Relaxed structures: I41md NbP(001) on Immm Rb2PtS2(001)

5 cells of NbP(001) on 2 of Rb2PtS2(001), with [120] along [010]; the film is strained by −2.3% and −2.6% in the plane and +2.3% along its normal. The learned potential PET-MAD placed the film on the substrate, for up to three pairs of terminations. DFT then relaxed up to 6 Å on each side of the interface, with the rest of the substrate held and the rest of the film rigid, and the same atoms of each slab alone.

The interface (25 Nb, 25 P, 10 Pt, 20 Rb and 20 S atoms), relaxed in r2SCAN+rVV10:
100
Lattice="0 7.2623 0 -7.283 0 0 0 0 51.84" pbc="T T F"
Rb -5.463 3.635 6.591
Rb -1.821 3.635 6.591
Pt -5.469 0.001 8.254
Pt -1.827 0.001 8.254
S -3.646 1.522 8.252
S -0.005 1.522 8.252
S -3.649 5.741 8.252
S -0.008 5.741 8.252
Rb -5.469 3.631 10.209
Rb -1.827 3.631 10.209
Rb -7.282 7.261 11.288
Rb -3.64 7.261 11.288
S -5.462 2.104 13.188
S -1.821 2.104 13.188
Pt -3.642 3.631 13.188
Pt 0 3.631 13.188
S -5.462 5.158 13.188
S -1.821 5.158 13.188
Rb -3.642 0 15.065
Rb 0 0 15.065
Rb -5.462 3.631 16.206
Rb -1.821 3.631 16.206
Pt -5.462 0 18.083
Pt -1.821 0 18.083
S -3.642 1.527 18.083
S 0 1.527 18.083
S -3.642 5.736 18.083
S 0 5.736 18.083
Rb -5.462 3.631 19.961
Rb -1.821 3.631 19.961
Rb -3.642 0 21.102
Rb 0 0 21.102
S -5.462 2.104 22.979
S -1.821 2.104 22.979
Pt -3.642 3.631 22.979
Pt 0 3.631 22.979
S -5.462 5.158 22.979
S -1.821 5.158 22.979
Rb -7.276 -0.001 24.857
Rb -3.637 0 24.859
Rb -5.439 3.633 25.963
Rb -1.799 3.634 25.958
S -7.255 1.505 27.846
S -3.612 1.506 27.847
Pt -5.434 0.001 27.881
Pt -1.792 0.001 27.877
S -7.254 5.757 27.856
S -3.612 5.761 27.862
Rb -5.428 3.626 29.524
Rb -1.785 3.629 29.51
Nb -6.108 1.477 32.779
Nb -4.563 5.727 32.777
Nb -1.689 7.234 32.756
Nb -3.134 2.92 32.852
Nb -0.251 4.286 32.853
P -3.9 0.69 33.656
P -0.992 2.119 33.734
P -5.334 3.602 33.732
P -2.393 5.087 33.732
P -6.766 6.515 33.66
Nb -0.23 0.69 35.624
Nb -4.598 2.145 35.626
Nb -1.691 3.603 35.647
Nb -6.068 5.061 35.627
Nb -3.153 6.516 35.622
P -2.417 1.421 36.636
P -6.786 2.873 36.635
P -3.88 4.333 36.635
P -0.965 5.786 36.636
P -5.332 7.234 36.633
Nb -3.876 0.698 38.547
Nb -0.963 2.151 38.547
Nb -5.333 3.603 38.547
Nb -2.42 5.056 38.547
Nb -6.789 6.508 38.547
P -6.061 1.425 39.537
P -3.147 2.878 39.537
P -0.234 4.33 39.537
P -4.604 5.783 39.537
P -1.691 7.235 39.537
Nb -2.417 1.424 41.445
Nb -6.787 2.876 41.445
Nb -3.874 4.329 41.445
Nb -0.961 5.781 41.445
Nb -5.331 7.234 41.445
P -0.232 0.697 42.452
P -4.602 2.149 42.452
P -1.689 3.602 42.452
P -6.059 5.054 42.452
P -3.145 6.507 42.452
Nb -6.055 1.425 44.397
Nb -3.142 2.877 44.397
Nb -0.229 4.33 44.397
Nb -4.598 5.782 44.397
Nb -1.685 7.235 44.397
P -3.873 0.699 45.347
P -0.959 2.151 45.347
P -5.329 3.604 45.347
P -2.416 5.056 45.347
P -6.786 6.509 45.347

The strained slab of I41md NbP(001) alone (25 Nb and 25 P atoms), relaxed in r2SCAN+rVV10:
50
Lattice="0 7.2623 0 -7.283 0 0 0 0 25.6" pbc="T T F"
Nb -6.05 1.427 6.483
Nb -3.138 2.878 6.483
Nb -0.224 4.331 6.483
Nb -4.594 5.783 6.483
Nb -1.681 7.236 6.483
P -3.866 0.7 7.389
P -0.953 2.152 7.388
P -5.322 3.605 7.389
P -2.409 5.057 7.388
P -6.779 6.51 7.388
Nb -0.224 0.7 9.311
Nb -4.594 2.153 9.311
Nb -1.681 3.605 9.311
Nb -6.051 5.058 9.311
Nb -3.137 6.51 9.311
P -2.409 1.426 10.316
P -6.779 2.879 10.316
P -3.866 4.331 10.316
P -0.953 5.784 10.316
P -5.322 7.236 10.316
Nb -3.866 0.7 12.229
Nb -0.953 2.152 12.229
Nb -5.322 3.605 12.229
Nb -2.409 5.057 12.229
Nb -6.779 6.51 12.229
P -6.05 1.427 13.219
P -3.137 2.879 13.219
P -0.224 4.332 13.219
P -4.594 5.784 13.219
P -1.681 7.237 13.219
Nb -2.407 1.426 15.126
Nb -6.777 2.878 15.126
Nb -3.864 4.331 15.126
Nb -0.951 5.783 15.126
Nb -5.32 7.236 15.126
P -0.222 0.699 16.134
P -4.592 2.151 16.134
P -1.679 3.604 16.134
P -6.048 5.056 16.134
P -3.135 6.508 16.134
Nb -6.045 1.427 18.079
Nb -3.131 2.879 18.079
Nb -0.218 4.332 18.079
Nb -4.588 5.784 18.079
Nb -1.675 7.237 18.079
P -3.862 0.7 19.029
P -0.949 2.153 19.029
P -5.319 3.605 19.029
P -2.406 5.058 19.029
P -6.776 6.51 19.029
